Relaxed point defects in Mg4Se3S (R3m)

Each is one defect in a periodic cell, named by the atoms that it adds and removes. Nearby atoms may have rearranged, and its site needn't be the most stable one. Unless it was free, the lattice is the bulk crystal's, which may come from another functional.

One interstitial H atom (HMg28S7Se21, charge +1), relaxed in r2SCAN+rVV10:
57
Lattice="-10.3502 -3.5854 0 -8.2802 7.1708 0 -2.07 -1.1951 -13.5403" pbc="T T T"
Mg -14.472 -1.171 -13.536
Mg -10.343 -1.207 -13.535
Mg -2.096 -1.18 -13.534
Mg -12.232 2.304 -13.538
Mg -8.273 2.399 -13.532
S -14.488 3.607 -12.984
S -10.388 -3.579 -12.774
S -16.556 -0.02 -12.775
S -12.398 -0.015 -12.775
S -8.303 0.023 -12.785
S -4.134 0.036 -12.786
S -10.314 3.611 -12.773
Mg -10.387 -3.613 -10.332
Mg -16.588 -0.026 -10.331
Mg -12.38 -0.03 -10.333
Mg -8.28 0.025 -10.343
Mg -4.149 0.034 -10.344
Mg -10.322 3.567 -10.33
Mg -14.495 3.555 -9.943
Se -8.315 -2.38 -9.478
Se -14.483 1.129 -9.456
Se -12.394 4.797 -9.479
Se -12.424 -2.401 -9.434
Se -10.346 1.194 -9.438
Se -6.216 1.187 -9.435
Se -8.274 4.775 -9.433
Mg -12.421 -2.394 -6.869
Mg -8.303 -2.38 -6.881
Mg -14.487 1.164 -6.864
Mg -10.35 1.2 -6.869
Mg -6.223 1.19 -6.868
Mg -12.404 4.793 -6.88
Mg -8.27 4.775 -6.865
Se -14.496 -1.213 -5.994
Se -10.357 -1.187 -5.997
Se -6.213 -1.208 -6.017
Se -16.545 2.398 -6.016
Se -12.428 2.4 -6.013
Se -8.283 2.392 -5.987
Se -10.339 5.973 -5.996
Mg -6.228 -1.184 -3.457
Mg -16.557 2.393 -3.455
Mg -12.419 2.375 -3.453
Mg -10.349 -1.192 -3.437
Mg -8.275 2.396 -3.435
Mg -4.145 2.399 -3.442
Mg -10.331 5.989 -3.442
Se -4.141 0 -2.559
Se -10.336 -3.58 -2.546
Se -12.421 0.001 -2.547
Se -8.281 0.009 -2.546
Se -14.481 3.595 -2.54
Se -10.356 3.594 -2.536
Se -6.208 3.599 -2.544
H -12.443 4.663 -0.802
Mg -4.146 0.194 -0.025
Mg -14.681 3.489 -0.001

One interstitial H atom (HMg28S7Se21, atomic moments summing to 0.5 μB), relaxed in r2SCAN+rVV10:
57
Lattice="-10.3502 -3.5854 0 -8.2802 7.1708 0 -2.07 -1.1951 -13.5403" pbc="T T T"
Mg -14.492 -1.192 -13.535
Mg -10.349 -1.19 -13.528
Mg -6.217 -1.192 -13.534
Mg -16.558 2.393 -13.533
Mg -12.422 2.388 -13.536
Mg -8.277 2.385 -13.533
Mg -10.351 5.975 -13.482
S -10.339 -3.578 -12.805
S -16.559 0.002 -12.807
S -12.422 0.002 -12.804
S -8.281 0.001 -12.804
S -4.152 0.008 -12.809
S -14.489 3.589 -12.807
S -10.349 3.57 -12.812
H -10.374 5.931 -10.726
Mg -10.403 -3.614 -10.364
Mg -16.529 -0.04 -10.367
Mg -12.404 0.049 -10.363
Mg -8.279 0.004 -10.358
Mg -4.082 -0.03 -10.369
Mg -14.54 3.585 -10.367
Mg -10.348 3.646 -10.37
Se -8.32 -2.389 -9.472
Se -14.493 1.203 -9.461
Se -10.333 1.237 -9.473
Se -6.179 1.163 -9.476
Se -12.417 -2.336 -9.438
Se -12.459 4.759 -9.433
Se -8.233 4.758 -9.436
Mg -12.417 -2.38 -6.87
Mg -8.291 -2.39 -6.909
Mg -14.496 1.201 -6.894
Mg -10.347 1.202 -6.909
Mg -6.203 1.189 -6.913
Mg -12.42 4.783 -6.862
Mg -8.275 4.779 -6.866
Se -14.495 -1.189 -6.011
Se -10.346 -1.183 -6.002
Se -6.22 -1.196 -6.014
Se -16.559 2.401 -5.994
Se -12.417 2.387 -6.011
Se -8.27 2.384 -6.014
Se -10.345 5.983 -6
Mg -10.347 -1.197 -3.435
Mg -6.215 -1.192 -3.447
Mg -16.565 2.401 -3.427
Mg -12.418 2.39 -3.447
Mg -8.277 2.39 -3.448
Mg -4.143 2.394 -3.445
Mg -10.342 5.984 -3.427
Se -12.42 0.003 -2.559
Se -8.277 0.006 -2.552
Se -4.144 0.004 -2.559
Se -14.483 3.591 -2.557
Se -10.348 3.586 -2.561
Se -6.21 3.589 -2.557
Se -10.349 -3.578 -2.529

One interstitial H atom (HMg64S16Se48, charge -1), loosely relaxed in r2SCAN+rVV10:
129
Lattice="-16.5603 0 0 -8.2802 -14.3417 0 -8.2802 4.7806 13.5403" pbc="T T T"
Mg -14.469 -10.749 0.014
Mg -10.361 -10.75 0.035
Mg -6.24 -10.748 0.014
Mg -12.424 -7.166 0.03
Mg -8.283 -7.173 0.028
Mg -4.157 -7.155 0.013
Mg -16.54 -7.147 0.014
Mg -18.625 -3.586 0.025
Mg -14.482 -3.578 0.036
Mg -10.347 -3.583 0.029
Mg -6.211 -3.595 0.035
Mg -16.563 0.007 0.025
Mg -12.425 -0.02 0.015
Mg -8.271 -0.027 0.014
Mg -4.144 -0.004 0.024
Mg -18.63 -10.756 0.35
S -18.626 -13.248 0.679
S -22.776 -13.147 0.748
S -14.486 -13.149 0.748
S -10.357 -13.148 0.747
S -20.791 -9.513 0.678
S -16.474 -9.506 0.678
S -18.63 -5.971 0.748
S -16.56 -2.382 0.747
S -4.136 -2.394 0.747
S -12.412 -9.552 0.76
S -8.304 -9.559 0.758
S -14.478 -5.955 0.76
S -10.351 -5.974 0.758
S -6.223 -5.971 0.759
S -12.418 -2.401 0.76
S -8.271 -2.41 0.76
H -18.629 -10.747 2.346
Mg -18.623 -12.815 3.085
Mg -20.416 -9.733 3.083
Mg -16.857 -9.724 3.082
Mg -22.805 -13.162 3.197
Mg -14.458 -13.165 3.197
Mg -10.361 -13.138 3.193
Mg -12.488 -9.528 3.213
Mg -8.241 -9.543 3.21
Mg -14.498 -6.018 3.212
Mg -10.352 -5.974 3.208
Mg -6.206 -6.046 3.211
Mg -18.63 -5.936 3.197
Mg -16.552 -2.382 3.194
Mg -8.316 -2.362 3.212
Mg -4.141 -2.4 3.193
Mg -12.362 -2.348 3.213
Se -22.653 -8.452 4.03
Se -14.628 -8.426 4.032
Se -10.336 -1.046 4.032
Se -24.863 -11.948 4.087
Se -12.41 -11.935 4.087
Se -10.359 -8.372 4.082
Se -20.72 -4.777 4.086
Se -16.549 -4.76 4.088
Se -12.425 -4.769 4.083
Se -8.271 -4.782 4.082
Se -18.632 -1.193 4.083
Se -14.484 -1.21 4.087
Se -6.202 -1.214 4.088
Se -20.792 -12.013 4.172
Se -16.461 -11.999 4.173
Se -18.639 -8.255 4.171
Mg -22.771 -8.378 6.586
Mg -14.503 -8.358 6.588
Mg -10.341 -1.185 6.589
Mg -24.843 -11.95 6.652
Mg -20.715 -11.962 6.695
Mg -16.542 -11.955 6.696
Mg -12.424 -11.942 6.651
Mg -10.355 -8.354 6.65
Mg -18.635 -8.346 6.695
Mg -20.707 -4.786 6.65
Mg -16.561 -4.777 6.652
Mg -12.409 -4.781 6.651
Mg -8.288 -4.788 6.65
Mg -18.632 -1.193 6.651
Mg -14.483 -1.195 6.651
Mg -6.21 -1.195 6.652
Se -26.911 -10.75 7.543
Se -18.631 -10.755 7.549
Se -24.835 -7.179 7.545
Se -12.432 -7.171 7.546
Se -22.775 -3.587 7.543
Se -18.637 -3.585 7.544
Se -14.487 -3.586 7.543
Se -10.346 -3.574 7.546
Se -20.699 0.006 7.544
Se -16.559 -0.003 7.544
Se -22.784 -10.75 7.554
Se -14.478 -10.732 7.553
Se -20.727 -7.17 7.551
Se -16.551 -7.161 7.555
Se -12.409 -0.02 7.553
Se -8.279 -0.012 7.555
Mg -22.776 -10.754 10.109
Mg -18.631 -10.755 10.108
Mg -26.911 -10.746 10.112
Mg -14.487 -10.743 10.108
Mg -20.713 -7.172 10.106
Mg -16.56 -7.165 10.111
Mg -28.937 -7.14 10.136
Mg -24.888 -7.145 10.135
Mg -26.908 -3.637 10.136
Mg -22.778 -3.587 10.112
Mg -18.636 -3.587 10.113
Mg -14.485 -3.587 10.112
Mg -20.702 0.007 10.113
Mg -16.557 0.001 10.113
Mg -12.413 -0.006 10.108
Mg -8.278 -0.002 10.111
Se -28.986 -9.553 10.987
Se -24.835 -9.558 10.987
Se -20.7 -9.564 11
Se -16.566 -9.558 11.001
Se -22.774 -5.981 10.986
Se -18.64 -5.979 11.003
Se -14.494 -5.98 10.986
Se -24.845 -2.383 10.987
Se -20.705 -2.386 10.999
Se -16.562 -2.392 10.998
Se -12.414 -2.388 10.986
Se -22.772 1.206 11.004
Se -18.628 1.199 10.999
Se -14.483 1.194 11.003
Se -10.347 1.199 11.001
Se -26.911 -5.975 11.139

One interstitial Na atom (Mg28NaS7Se21, charge -1), loosely relaxed in r2SCAN+rVV10:
57
Lattice="-10.3502 -3.5854 0 -8.2802 7.1708 0 -2.07 -1.1951 -13.5403" pbc="T T T"
Mg -8.259 2.388 -13.146
S -16.4 0.066 -12.969
S -8.271 -0.147 -12.927
S -4.163 0.027 -12.87
S -10.481 3.654 -12.92
S -10.372 -3.614 -12.816
S -12.371 -0.001 -12.816
S -14.496 3.589 -12.827
Mg -9.734 3.245 -10.611
Mg -6.579 3.278 -10.609
Mg -4.22 -0.112 -10.454
Mg -8.264 0.494 -10.543
Mg -10.205 -3.396 -10.389
Mg -12.558 0.086 -10.374
Mg -14.576 3.551 -10.381
Se -8.201 -2.129 -9.554
Se -14.712 1.134 -9.567
Se -12.385 4.603 -9.56
Se -12.456 -2.352 -9.515
Se -10.5 1.125 -9.364
Se -6.057 1.114 -9.328
Se -18.435 1.386 -9.349
Na -10.357 5.918 -8.647
Mg -8.288 -2.373 -7.018
Mg -14.531 1.185 -7.023
Mg -12.476 -2.268 -6.87
Mg -10.361 1.206 -6.866
Mg -12.555 4.694 -6.937
Mg -6.191 1.186 -6.832
Mg -8.161 4.795 -6.769
Se -10.337 -1.21 -6.041
Se -6.244 -1.208 -5.996
Se -12.468 2.35 -6.013
Se -8.274 2.396 -5.957
Se -16.489 2.456 -5.952
Se -10.402 5.982 -6.002
Se -14.527 -1.133 -5.936
Mg -10.335 -1.215 -3.497
Mg -12.454 2.379 -3.452
Mg -6.223 -1.192 -3.444
Mg -16.534 2.35 -3.377
Mg -8.241 2.415 -3.372
Mg -4.185 2.446 -3.361
Mg -10.356 5.967 -3.416
Se -10.346 -3.585 -2.597
Se -12.382 -0.015 -2.605
Se -8.299 -0.007 -2.584
Se -4.138 0.01 -2.609
Se -14.487 3.613 -2.558
Se -10.378 3.57 -2.591
Se -6.221 3.597 -2.386
Mg -12.347 0.031 -0.042
Mg -8.269 -0.043 -0.014
Mg -4.137 -0.037 -0.042
Mg -0.039 0.008 -0.021
Mg -14.472 3.615 0.001
Mg -10.389 3.582 -0.011

One interstitial Na atom (Mg28NaS7Se21, atomic moments summing to 0.2 μB), relaxed in r2SCAN+rVV10:
57
Lattice="-10.3502 -3.5854 0 -8.2802 7.1708 0 -2.07 -1.1951 -13.5403" pbc="T T T"
Mg -8.275 2.395 -13.311
S -8.275 -0.078 -12.88
S -16.469 0.041 -12.912
S -4.157 0.021 -12.866
S -10.431 3.634 -12.911
S -10.361 -3.595 -12.83
S -12.395 0.007 -12.824
S -14.496 3.591 -12.833
Mg -16.708 -0.165 -10.511
Mg -4.216 -0.063 -10.456
Mg -8.284 0.248 -10.466
Mg -9.977 3.352 -10.546
Mg -10.23 -3.448 -10.414
Mg -12.506 0.074 -10.393
Mg -14.544 3.551 -10.401
Se -12.368 4.632 -9.563
Se -12.448 -2.341 -9.505
Se -8.214 -2.226 -9.522
Se -14.633 1.154 -9.532
Se -10.436 1.133 -9.398
Se -6.137 1.144 -9.401
Se -8.142 4.882 -9.407
Na -10.344 5.952 -8.621
Mg -8.292 -2.376 -6.968
Mg -14.52 1.189 -6.973
Mg -10.357 1.204 -6.87
Mg -6.205 1.185 -6.869
Mg -12.539 4.7 -6.909
Mg -12.459 -2.267 -6.843
Mg -8.172 4.771 -6.778
Se -14.536 -1.15 -5.965
Se -10.335 -1.195 -6.019
Se -6.238 -1.2 -6.01
Se -16.507 2.442 -5.968
Se -12.454 2.352 -6.014
Se -8.275 2.382 -5.974
Se -10.388 5.981 -5.992
Mg -10.339 -1.2 -3.464
Mg -6.221 -1.195 -3.447
Mg -16.544 2.363 -3.394
Mg -12.442 2.381 -3.449
Mg -8.25 2.404 -3.394
Mg -4.177 2.428 -3.391
Mg -10.359 5.973 -3.401
Se -10.347 -3.582 -2.593
Se -12.403 -0.009 -2.597
Se -8.286 -0.001 -2.576
Se -4.148 0.011 -2.597
Se -14.487 3.602 -2.568
Se -10.366 3.574 -2.594
Se -6.218 3.595 -2.434
Mg -10.374 -3.567 -0.029
Mg -12.377 0.023 -0.042
Mg -8.273 -0.015 -0.017
Mg -4.145 -0.018 -0.038
Mg -14.479 3.606 -0.016
Mg -10.381 3.586 -0.028

One interstitial Na atom (Mg64NaS16Se48, charge +1), relaxed in r2SCAN+rVV10:
129
Lattice="-16.5603 0 0 -8.2802 -14.3417 0 -8.2802 4.7806 13.5403" pbc="T T T"
Mg -22.778 -10.76 0.035
Mg -18.626 -10.754 0.035
Mg -14.487 -10.753 0.033
Mg -10.351 -10.761 0.031
Mg -16.561 -7.173 0.03
Mg -12.42 -7.174 0.031
Mg -8.287 -7.175 0.03
Mg -18.64 -3.588 0.028
Mg -14.487 -3.594 0.032
Mg -10.35 -3.589 0.03
Mg -6.206 -3.585 0.024
Mg -12.417 -0.009 0.035
Mg -4.14 -0.011 0.028
Mg -20.707 -7.183 0.078
Mg -16.551 -0.006 0.081
Mg -8.283 0.005 0.08
S -22.767 -13.152 0.749
S -10.355 -13.159 0.749
S -18.63 -13.147 0.749
S -20.703 -9.568 0.748
S -18.636 -5.974 0.749
S -6.215 -5.97 0.748
S -8.272 -2.394 0.748
S -4.142 -2.395 0.75
S -14.479 -13.15 0.753
S -16.557 -9.561 0.755
S -12.417 -9.566 0.753
S -8.285 -9.564 0.753
S -14.493 -5.982 0.753
S -10.351 -5.976 0.752
S -16.568 -2.405 0.751
S -12.419 -2.398 0.754
Mg -22.806 -13.176 3.174
Mg -18.588 -13.171 3.174
Mg -10.351 -13.153 3.201
Mg -14.48 -13.146 3.206
Mg -16.556 -9.562 3.197
Mg -12.417 -9.561 3.196
Mg -8.283 -9.562 3.195
Mg -20.702 -9.521 3.173
Mg -18.632 -5.977 3.201
Mg -14.489 -5.983 3.196
Mg -10.353 -5.979 3.195
Mg -6.215 -5.973 3.2
Mg -16.563 -2.405 3.203
Mg -12.419 -2.399 3.195
Mg -8.275 -2.396 3.2
Mg -4.141 -2.394 3.203
Se -20.698 -11.956 3.935
Se -24.836 -11.952 4.096
Se -16.559 -11.951 4.101
Se -12.413 -11.951 4.089
Se -22.773 -8.371 4.097
Se -18.629 -8.374 4.098
Se -14.489 -8.372 4.089
Se -10.347 -8.368 4.089
Se -20.703 -4.787 4.089
Se -16.56 -4.792 4.089
Se -12.422 -4.785 4.088
Se -8.284 -4.783 4.088
Se -18.627 -1.201 4.089
Se -14.488 -1.204 4.097
Se -10.352 -1.2 4.097
Se -6.211 -1.195 4.091
Mg -20.696 -11.95 6.406
Mg -24.837 -11.962 6.656
Mg -16.553 -11.96 6.662
Mg -12.408 -11.958 6.652
Mg -22.766 -8.357 6.658
Mg -18.636 -8.363 6.659
Mg -14.483 -8.37 6.651
Mg -10.35 -8.363 6.651
Mg -20.704 -4.776 6.656
Mg -16.566 -4.788 6.651
Mg -12.423 -4.787 6.65
Mg -8.281 -4.774 6.65
Mg -18.633 -1.204 6.656
Mg -14.499 -1.199 6.657
Mg -10.341 -1.193 6.657
Mg -6.203 -1.196 6.658
Se -26.894 -10.756 7.542
Se -14.487 -10.763 7.542
Se -24.836 -7.172 7.541
Se -20.7 -7.173 7.547
Se -16.561 -7.186 7.542
Se -12.418 -7.174 7.543
Se -22.775 -3.585 7.549
Se -18.63 -3.593 7.549
Se -14.492 -3.585 7.54
Se -10.359 -3.579 7.541
Se -20.695 -0.001 7.55
Se -16.558 -0.003 7.544
Se -8.28 -0.001 7.548
Se -22.731 -10.776 7.573
Se -18.664 -10.78 7.578
Se -12.421 0.04 7.572
Na -12.421 2.386 9.244
Mg -26.953 -10.771 10.1
Mg -20.705 -7.173 10.105
Mg -12.42 -7.174 10.104
Mg -24.849 -7.109 10.098
Mg -16.55 -7.134 10.1
Mg -26.879 -3.62 10.099
Mg -22.771 -3.576 10.113
Mg -18.641 -3.598 10.113
Mg -14.543 -3.63 10.097
Mg -20.692 -0.012 10.114
Mg -16.563 -0.009 10.102
Mg -8.28 -0.001 10.105
Mg -22.71 3.556 10.099
Mg -22.992 -10.631 10.199
Mg -18.411 -10.635 10.207
Mg -12.427 -0.261 10.198
Se -28.976 -9.555 11.011
Se -20.7 -9.612 10.961
Se -26.922 -5.98 11.011
Se -22.762 -5.975 11.004
Se -18.637 -5.996 11.003
Se -14.485 -5.99 11.011
Se -24.85 -2.381 11.002
Se -20.7 -2.396 11.007
Se -16.569 -2.39 11.001
Se -22.774 1.18 11.003
Se -18.617 1.192 11.001
Se -14.454 1.217 10.957
Se -10.396 1.211 10.961
Se -24.977 -9.473 11.06
Se -16.414 -9.494 11.061
Se -12.432 -2.56 11.059

One interstitial Al atom (AlMg28S7Se21, charge +3), relaxed in r2SCAN+rVV10:
57
Lattice="-10.3502 -3.5854 0 -8.2802 7.1708 0 -2.07 -1.1951 -13.5403" pbc="T T T"
Mg -14.479 -1.2 -13.457
Mg -10.356 -1.217 -13.458
Mg -2.086 -1.197 -13.459
Mg -8.287 2.387 -13.438
Mg -6.22 -0.989 -13.326
Mg -16.75 2.27 -13.337
Mg -12.244 2.28 -13.333
S -14.499 3.577 -12.964
S -10.392 -3.582 -12.755
S -16.558 -0.056 -12.758
S -12.414 -0.045 -12.752
S -8.328 0.016 -12.754
S -10.321 3.604 -12.751
S -4.116 0.016 -12.746
Mg -10.386 -3.6 -10.3
Mg -16.577 -0.039 -10.301
Mg -12.398 -0.033 -10.296
Mg -8.302 0.014 -10.295
Mg -4.14 0.018 -10.286
Mg -10.323 3.583 -10.289
Mg -14.493 3.567 -10.131
Se -8.297 -2.396 -9.494
Se -14.49 1.16 -9.486
Se -12.413 4.78 -9.479
Se -12.424 -2.398 -9.424
Se -10.36 1.201 -9.444
Se -6.223 1.176 -9.44
Se -8.261 4.779 -9.447
Mg -12.411 -2.378 -6.886
Mg -8.306 -2.384 -6.929
Mg -14.49 1.142 -6.922
Mg -10.349 1.183 -6.902
Mg -6.253 1.212 -6.901
Mg -12.418 4.783 -6.912
Mg -8.249 4.802 -6.909
Se -6.221 -1.194 -6.052
Se -14.509 -1.235 -5.978
Se -10.345 -1.192 -5.989
Se -16.514 2.402 -6.009
Se -12.435 2.383 -6.049
Se -8.311 2.427 -5.98
Se -10.341 5.974 -6.035
Mg -6.406 -1.101 -3.579
Mg -12.415 2.182 -3.575
Mg -10.173 6.097 -3.565
Mg -10.344 -1.193 -3.463
Mg -16.644 2.322 -3.514
Mg -8.174 2.363 -3.489
Mg -4.162 2.509 -3.486
Se -10.265 -3.558 -2.494
Se -12.428 -0.077 -2.492
Se -4.149 -0.146 -2.462
Se -8.339 0.062 -2.49
Se -6.21 3.6 -2.481
Se -14.369 3.656 -2.466
Se -10.477 3.669 -2.463
Al -12.425 4.783 -1.676

One interstitial Al atom (AlMg28S7Se21, charge +1), relaxed in r2SCAN+rVV10:
57
Lattice="-10.3502 -3.5854 0 -8.2802 7.1708 0 -2.07 -1.1951 -13.5403" pbc="T T T"
Mg -16.567 2.393 -13.453
Mg -8.277 2.386 -13.499
Mg -14.5 -1.223 -13.437
Mg -10.377 -1.167 -13.432
Mg -6.219 -1.2 -13.448
Mg -20.67 2.397 -13.437
Mg -12.425 2.397 -13.445
S -10.334 -3.556 -12.755
S -16.562 -0.001 -12.784
S -12.454 0.011 -12.753
S -8.285 0.002 -12.776
S -4.134 -0.028 -12.766
S -14.499 3.584 -12.769
S -10.342 3.583 -12.788
Mg -10.344 -3.573 -10.313
Mg -16.567 0.004 -10.338
Mg -12.434 0.008 -10.31
Mg -8.28 0.004 -10.33
Mg -4.145 -0.001 -10.326
Mg -14.508 3.575 -10.329
Mg -10.337 3.573 -10.348
Se -12.427 -2.389 -9.453
Se -10.35 1.197 -9.45
Se -6.21 1.2 -9.457
Se -12.418 4.768 -9.479
Se -8.285 4.786 -9.46
Se -8.273 -2.38 -9.439
Se -14.502 1.197 -9.439
Mg -12.414 4.772 -6.97
Mg -12.413 -2.37 -6.905
Mg -8.312 -2.4 -6.894
Mg -14.501 1.156 -6.894
Mg -10.333 1.175 -6.902
Mg -6.237 1.221 -6.908
Mg -8.239 4.786 -6.913
Se -14.499 -1.224 -5.996
Se -10.356 -1.195 -5.972
Se -6.256 -1.171 -5.984
Se -12.419 2.331 -5.978
Se -16.535 2.392 -5.991
Se -8.294 2.41 -5.998
Se -10.296 5.999 -5.993
Al -12.433 4.787 -4.173
Mg -4.192 2.339 -3.454
Mg -16.491 2.351 -3.45
Mg -8.297 2.476 -3.453
Mg -10.353 -1.202 -3.431
Mg -6.463 -1.065 -3.362
Mg -12.409 2.134 -3.355
Mg -10.137 6.121 -3.372
Se -10.182 -3.546 -2.468
Se -12.457 -0.168 -2.465
Se -4.164 -0.05 -2.515
Se -8.423 0.135 -2.462
Se -14.457 3.609 -2.518
Se -10.388 3.632 -2.508
Se -6.201 3.576 -2.53

One interstitial Al atom (AlMg28S7Se21, charge +2, atomic moments summing to 0.5 μB), loosely relaxed in r2SCAN+rVV10:
57
Lattice="-10.3502 -3.5854 0 -8.2802 7.1708 0 -2.07 -1.1951 -13.5403" pbc="T T T"
Mg -6.219 -1.219 -13.455
Mg -16.559 2.396 -13.463
Mg -12.442 2.4 -13.453
Mg -8.269 2.383 -13.494
Mg -14.51 -1.222 -13.416
Mg -10.382 -1.159 -13.406
Mg -20.658 2.396 -13.412
S -10.317 -3.555 -12.754
S -16.567 0.014 -12.774
S -12.465 0.022 -12.751
S -8.272 -0.003 -12.783
S -4.141 -0.036 -12.793
S -14.505 3.579 -12.79
S -10.349 3.568 -12.819
Mg -4.148 0.011 -10.353
Mg -10.33 3.554 -10.374
Mg -10.326 -3.572 -10.304
Mg -16.571 0.012 -10.313
Mg -12.438 0.005 -10.302
Mg -8.278 0.008 -10.327
Mg -14.523 3.569 -10.348
Se -12.418 4.766 -9.546
Se -12.424 -2.404 -9.45
Se -8.259 -2.369 -9.417
Se -14.497 1.207 -9.421
Se -10.358 1.195 -9.435
Se -6.205 1.195 -9.444
Se -8.304 4.787 -9.448
Mg -12.414 4.774 -7.074
Mg -12.413 -2.386 -6.904
Mg -8.291 -2.392 -6.876
Mg -14.519 1.201 -6.882
Mg -10.346 1.186 -6.889
Mg -6.191 1.212 -6.901
Mg -8.276 4.751 -6.906
Se -14.473 -1.191 -6.008
Se -10.354 -1.194 -5.968
Se -16.581 2.395 -5.999
Se -8.277 2.373 -6.003
Se -6.162 -1.216 -5.902
Se -12.425 2.436 -5.904
Se -10.382 5.951 -5.916
Al -12.434 4.79 -4.147
Mg -16.451 2.342 -3.474
Mg -4.22 2.305 -3.482
Mg -8.311 2.515 -3.474
Mg -10.352 -1.2 -3.427
Mg -6.544 -1.021 -3.325
Mg -12.41 2.041 -3.326
Mg -10.053 6.17 -3.338
Se -4.163 -0.15 -2.598
Se -14.371 3.654 -2.6
Se -10.476 3.683 -2.592
Se -6.199 3.574 -2.534
Se -10.098 -3.529 -2.447
Se -12.487 -0.243 -2.447
Se -8.475 0.198 -2.438

One interstitial P atom (Mg28PS7Se21, charge -3), relaxed in r2SCAN+rVV10:
57
Lattice="-10.3502 -3.5854 0 -8.2802 7.1708 0 -2.07 -1.1951 -13.5403" pbc="T T T"
Mg -10.368 -1.186 -13.444
Mg -5.971 -1.394 -13.331
Mg -12.357 2.689 -13.345
Mg -10.636 5.871 -13.328
S -4.193 0.519 -12.951
S -14.95 3.309 -12.977
S -9.86 3.34 -12.976
S -10.587 -3.565 -12.779
S -8.181 -0.212 -12.797
S -16.56 -0.005 -12.833
S -12.303 0.201 -12.782
P -12.413 4.76 -11.965
Mg -4.148 -0.293 -10.558
Mg -14.245 3.733 -10.566
Mg -10.594 3.733 -10.566
Mg -10.334 -3.586 -10.36
Mg -16.564 -0.003 -10.4
Mg -12.433 0.006 -10.357
Mg -8.286 0.016 -10.371
Se -12.46 -2.425 -9.514
Se -8.217 -2.398 -9.494
Se -6.164 1.164 -9.504
Se -14.494 1.268 -9.512
Se -10.364 1.264 -9.496
Se -8.34 4.753 -9.516
Se -12.425 4.813 -8.842
Mg -12.412 -2.431 -6.977
Mg -14.473 1.229 -6.966
Mg -6.202 1.169 -6.959
Mg -8.347 4.769 -6.976
Mg -8.237 -2.386 -6.947
Mg -10.377 1.222 -6.949
Mg -12.432 4.824 -6.441
Se -14.466 -1.199 -6.079
Se -16.592 2.37 -6.074
Se -10.342 -1.198 -6.043
Se -8.287 2.388 -6.023
Se -12.426 2.333 -5.88
Se -6.305 -1.122 -5.813
Se -10.262 6.034 -5.831
Mg -16.639 2.327 -3.497
Mg -4.055 2.329 -3.504
Mg -10.343 -1.224 -3.444
Mg -8.305 2.405 -3.43
Mg -6.238 -1.16 -3.26
Mg -12.43 2.436 -3.342
Mg -10.305 6.003 -3.282
Se -6.134 3.5 -2.685
Se -12.392 0.035 -2.619
Se -14.605 3.551 -2.631
Se -10.31 -3.573 -2.458
Se -8.334 0.036 -2.492
Se -4.119 -0.001 -2.468
Se -10.34 3.605 -2.475
Mg -5.921 3.291 -0.079
Mg -12.315 0.367 -0.035
Mg -14.894 3.479 -0.043

One interstitial P atom (Mg28PS7Se21, charge +1), relaxed in r2SCAN+rVV10:
57
Lattice="-10.3502 -3.5854 0 -8.2802 7.1708 0 -2.07 -1.1951 -13.5403" pbc="T T T"
Mg -14.515 -1.032 -13.492
Mg -6.311 -0.578 -13.497
Mg -16.787 2.379 -13.494
S -10.621 -3.635 -12.897
S -8.528 0.277 -12.866
S -12.377 -0.053 -12.759
S -16.668 -0.003 -12.766
S -10.42 3.717 -12.765
S -4.168 0.196 -12.735
P -7.258 -2.686 -12.535
S -14.354 2.705 -12.475
Mg -10.442 -3.689 -10.511
Mg -8.297 0.127 -10.468
Se -8.087 -2.498 -10.315
Mg -12.381 -0.081 -10.326
Mg -16.557 -0.041 -10.333
Mg -4.129 0.013 -10.313
Mg -10.303 3.592 -10.331
Mg -14.185 3.268 -10.104
Se -12.353 -2.451 -9.417
Se -6.229 1.146 -9.434
Se -10.352 1.189 -9.441
Se -12.35 4.794 -9.392
Se -8.234 4.783 -9.438
Se -14.458 0.95 -9.253
Mg -12.422 -2.432 -6.872
Mg -10.339 1.244 -6.888
Mg -6.21 1.221 -6.879
Mg -8.288 4.792 -6.885
Mg -12.377 4.763 -6.835
Mg -14.433 1.112 -6.729
Mg -8.246 -2.359 -6.376
Se -10.377 -1.156 -6.02
Se -16.535 2.37 -6.008
Se -8.268 2.411 -6.011
Se -10.332 5.966 -5.956
Se -14.473 -1.274 -5.922
Se -6.135 -1.156 -5.941
Se -12.401 2.395 -5.94
Mg -8.297 2.414 -3.456
Mg -10.415 -1.138 -3.425
Mg -16.576 2.416 -3.421
Mg -12.441 2.421 -3.375
Mg -4.16 2.384 -3.381
Mg -10.376 5.991 -3.404
Mg -6.196 -1.152 -3.341
Se -10.384 -3.544 -2.612
Se -8.31 0.022 -2.589
Se -6.236 3.622 -2.582
Se -12.464 0.039 -2.507
Se -14.515 3.617 -2.513
Se -10.35 3.604 -2.535
Se -4.133 0.017 -2.431
Mg -0.229 0.056 -0.069
Mg -8.311 -0.069 -0.031
Mg -10.115 3.456 -0.021
Mg -6.333 3.79 -0.042
